Relaxed crystal structures

CoPt3O6 (Cmmm), relaxed in r2SCAN+U+rVV10:
{"group": "Cmmm", "cell": {"a": 7.043, "b": 9.901, "c": 3.176}, "sites": [["Co", "2a", 0, 0, 0], ["Pt", "2b", 0.5, 0, 0], ["Pt", "4f", 0.25, 0.25, 0.5], ["O", "4j", 0, 0.148, 0.5], ["O", "8p", 0.2141, 0.3728, 0]]}

CoTi2O5 (Cmcm), relaxed in r2SCAN+U+rVV10:
{"group": "Cmcm", "cell": {"a": 3.719, "b": 9.733, "c": 10.082}, "sites": [["Co", "4c", 0, 0.191, 0.25], ["Ti", "8f", 0, 0.1338, 0.5672], ["O", "4c", 0, 0.7857, 0.25], ["O", "8f", 0, 0.0467, 0.1117], ["O", "8f", 0, 0.3139, 0.0597]]}

CoAs2O6 (P-31m), relaxed in r2SCAN+U+rVV10:
{"group": "P-31m", "cell": {"a": 4.781, "c": 4.471}, "sites": [["Co", "1a", 0, 0, 0], ["As", "2d", "1/3", "2/3", 0.5], ["O", "6k", 0.3635, 0, 0.2746]]}

ZnGa2O4 (Fd-3m), no spin, relaxed in r2SCAN+U+rVV10:
{"group": "Fd-3m", "origin": 2, "cell": {"a": 8.307}, "sites": [["Zn", "8a", 0.125, 0.125, 0.125], ["Ga", "16d", 0.5, 0.5, 0.5], ["O", "32e", 0.2615, 0.2615, 0.2615]]}

CoP2O6 (C2/c), relaxed in r2SCAN+U+rVV10:
{"group": "C2/c", "cell": {"a": 11.704, "b": 8.275, "c": 9.932, "beta": 118.96}, "sites": [["Co", "4c", 0.25, 0.25, 0], ["Co", "4e", 0, 0.5561, 0.25], ["P", "8f", 0.012, 0.2371, 0.4786], ["P", "8f", 0.197, 0.0068, 0.6992], ["O", "8f", 0.0339, 0.3797, 0.4064], ["O", "8f", 0.0463, 0.2557, 0.9157], ["O", "8f", 0.0736, 0.1074, 0.1515], ["O", "8f", 0.1477, 0.1436, 0.5692], ["O", "8f", 0.2004, 0.4143, 0.8187], ["O", "8f", 0.2338, 0.0738, 0.8519]]}
